Relaxed surfaces of Ba3O13NbSc4Sr2 (P4/mmm)

Miller indices refer to the conventional cell with roughly a = 4.1 Å, c = 39.9 Å. A slab's termination, or an adsorbate's site, needn't be the most stable one. Unless it was free, the lattice is the bulk crystal's, which may come from another functional.

A (001) slab with BaSc2Sr2O5 beyond the crystal's formula (Ba7Nb2O31Sc10Sr6), relaxed in r2SCAN:
56
Lattice="4.1009 0 0 0 4.1009 0 0 0 63.5313" pbc="T T F"
Sr 2.05 2.05 8.038
O 2.05 0 9.474
O 0 2.05 9.474
Sc 0 0 9.835
O 0 0 11.83
Ba 2.05 2.05 11.981
Sc 0 0 13.831
O 2.05 0 14.117
O 0 2.05 14.117
Sr 2.05 2.05 15.834
O 2.05 0 17.413
O 0 2.05 17.413
Sc 0 0 17.762
O 0 0 19.747
Ba 2.05 2.05 19.778
Sc 0 0 21.731
O 2.05 0 22.056
O 0 2.05 22.056
Sr 2.05 2.05 23.702
O 2.05 0 25.33
O 0 2.05 25.33
Sc 0 0 25.68
Ba 2.05 2.05 27.582
O 0 0 27.664
Nb 0 0 29.736
O 2.05 0 29.713
O 0 2.05 29.713
O 0 0 31.766
Ba 2.05 2.05 31.766
Nb 0 0 33.795
O 2.05 0 33.818
O 0 2.05 33.818
O 0 0 35.868
Ba 2.05 2.05 35.949
Sc 0 0 37.851
O 2.05 0 38.202
O 0 2.05 38.202
Sr 2.05 2.05 39.829
O 2.05 0 41.475
O 0 2.05 41.475
Sc 0 0 41.801
O 0 0 43.784
Ba 2.05 2.05 43.753
Sc 0 0 45.769
O 2.05 0 46.118
O 0 2.05 46.118
Sr 2.05 2.05 47.697
O 2.05 0 49.415
O 0 2.05 49.415
Sc 0 0 49.701
Ba 2.05 2.05 51.551
O 0 0 51.701
Sc 0 0 53.696
O 2.05 0 54.057
O 0 2.05 54.057
Sr 2.05 2.05 55.494

A (001) slab with Ba3Sc6Sr4O15 beyond the crystal's formula (Ba9Nb2O41Sc14Sr8), relaxed in r2SCAN:
74
Lattice="4.1009 0 0 0 4.1009 0 0 0 79.3224" pbc="T T F"
Sr 2.05 2.05 8.026
O 2.05 0 9.462
O 0 2.05 9.462
Sc 0 0 9.824
O 0 0 11.819
Ba 2.05 2.05 11.972
Sc 0 0 13.819
O 2.05 0 14.105
O 0 2.05 14.105
Sr 2.05 2.05 15.827
O 2.05 0 17.401
O 0 2.05 17.401
Sc 0 0 17.754
O 0 0 19.738
Ba 2.05 2.05 19.777
Sc 0 0 21.723
O 2.05 0 22.046
O 0 2.05 22.046
Sr 2.05 2.05 23.7
O 2.05 0 25.317
O 0 2.05 25.317
Sc 0 0 25.659
O 0 0 27.641
Ba 2.05 2.05 27.648
Sc 0 0 29.624
O 2.05 0 29.959
O 0 2.05 29.959
Sr 2.05 2.05 31.59
O 2.05 0 33.23
O 0 2.05 33.23
Sc 0 0 33.576
Ba 2.05 2.05 35.47
O 0 0 35.561
Nb 0 0 37.631
O 2.05 0 37.609
O 0 2.05 37.609
O 0 0 39.661
Ba 2.05 2.05 39.661
Nb 0 0 41.692
O 2.05 0 41.713
O 0 2.05 41.713
O 0 0 43.762
Ba 2.05 2.05 43.852
Sc 0 0 45.746
O 2.05 0 46.092
O 0 2.05 46.092
Sr 2.05 2.05 47.732
O 2.05 0 49.363
O 0 2.05 49.363
Sc 0 0 49.699
O 0 0 51.681
Ba 2.05 2.05 51.675
Sc 0 0 53.663
O 2.05 0 54.005
O 0 2.05 54.005
Sr 2.05 2.05 55.622
O 2.05 0 57.276
O 0 2.05 57.276
Sc 0 0 57.599
Ba 2.05 2.05 59.545
O 0 0 59.584
Sc 0 0 61.568
O 2.05 0 61.921
O 0 2.05 61.921
Sr 2.05 2.05 63.496
O 2.05 0 65.217
O 0 2.05 65.217
Sc 0 0 65.503
Ba 2.05 2.05 67.351
O 0 0 67.503
Sc 0 0 69.498
O 2.05 0 69.861
O 0 2.05 69.861
Sr 2.05 2.05 71.296

A (001) slab with BaO beyond the crystal's formula (Ba7Nb2O27Sc8Sr4), relaxed in r2SCAN:
48
Lattice="4.1009 0 0 0 4.1009 0 0 0 55.6358" pbc="T T F"
O 0 0 7.889
Ba 2.05 2.05 8.111
Sc 0 0 9.83
O 2.05 0 10.201
O 0 2.05 10.201
Sr 2.05 2.05 11.86
O 2.05 0 13.481
O 0 2.05 13.481
Sc 0 0 13.816
O 0 0 15.798
Ba 2.05 2.05 15.798
Sc 0 0 17.78
O 2.05 0 18.12
O 0 2.05 18.12
Sr 2.05 2.05 19.744
O 2.05 0 21.389
O 0 2.05 21.389
Sc 0 0 21.732
Ba 2.05 2.05 23.622
O 0 0 23.717
Nb 0 0 25.787
O 2.05 0 25.766
O 0 2.05 25.766
O 0 0 27.818
Ba 2.05 2.05 27.818
Nb 0 0 29.849
O 2.05 0 29.87
O 0 2.05 29.87
O 0 0 31.919
Ba 2.05 2.05 32.013
Sc 0 0 33.903
O 2.05 0 34.247
O 0 2.05 34.247
Sr 2.05 2.05 35.892
O 2.05 0 37.516
O 0 2.05 37.516
Sc 0 0 37.855
O 0 0 39.837
Ba 2.05 2.05 39.838
Sc 0 0 41.82
O 2.05 0 42.154
O 0 2.05 42.154
Sr 2.05 2.05 43.775
O 2.05 0 45.435
O 0 2.05 45.435
Sc 0 0 45.805
Ba 2.05 2.05 47.524
O 0 0 47.747

A (001) slab with Ba2NbO4 beyond the crystal's formula (Ba11Nb4O43Sc12Sr6), relaxed in r2SCAN:
76
Lattice="4.1009 0 0 0 4.1009 0 0 0 79.6893" pbc="T T F"
O 0 0 7.908
Ba 2.05 2.05 8.13
Sc 0 0 9.848
O 2.05 0 10.219
O 0 2.05 10.219
Sr 2.05 2.05 11.878
O 2.05 0 13.504
O 0 2.05 13.504
Sc 0 0 13.849
O 0 0 15.833
Ba 2.05 2.05 15.75
Nb 0 0 17.905
O 2.05 0 17.882
O 0 2.05 17.882
O 0 0 19.934
Ba 2.05 2.05 19.936
Nb 0 0 21.965
O 2.05 0 21.985
O 0 2.05 21.985
O 0 0 24.032
Ba 2.05 2.05 24.13
Sc 0 0 26.016
O 2.05 0 26.358
O 0 2.05 26.358
Sr 2.05 2.05 28.007
O 2.05 0 29.624
O 0 2.05 29.624
Sc 0 0 29.967
O 0 0 31.947
Ba 2.05 2.05 31.957
Sc 0 0 33.929
O 2.05 0 34.263
O 0 2.05 34.263
Sr 2.05 2.05 35.898
O 2.05 0 37.525
O 0 2.05 37.525
Sc 0 0 37.864
O 0 0 39.845
Ba 2.05 2.05 39.845
Sc 0 0 41.825
O 2.05 0 42.164
O 0 2.05 42.164
Sr 2.05 2.05 43.791
O 2.05 0 45.427
O 0 2.05 45.427
Sc 0 0 45.761
O 0 0 47.742
Ba 2.05 2.05 47.732
Sc 0 0 49.722
O 2.05 0 50.065
O 0 2.05 50.065
Sr 2.05 2.05 51.683
O 2.05 0 53.332
O 0 2.05 53.332
Sc 0 0 53.673
Ba 2.05 2.05 55.559
O 0 0 55.658
Nb 0 0 57.725
O 2.05 0 57.704
O 0 2.05 57.704
O 0 0 59.755
Ba 2.05 2.05 59.753
Nb 0 0 61.785
O 2.05 0 61.807
O 0 2.05 61.807
O 0 0 63.856
Ba 2.05 2.05 63.939
Sc 0 0 65.84
O 2.05 0 66.185
O 0 2.05 66.185
Sr 2.05 2.05 67.812
O 2.05 0 69.471
O 0 2.05 69.471
Sc 0 0 69.841
Ba 2.05 2.05 71.559
O 0 0 71.781
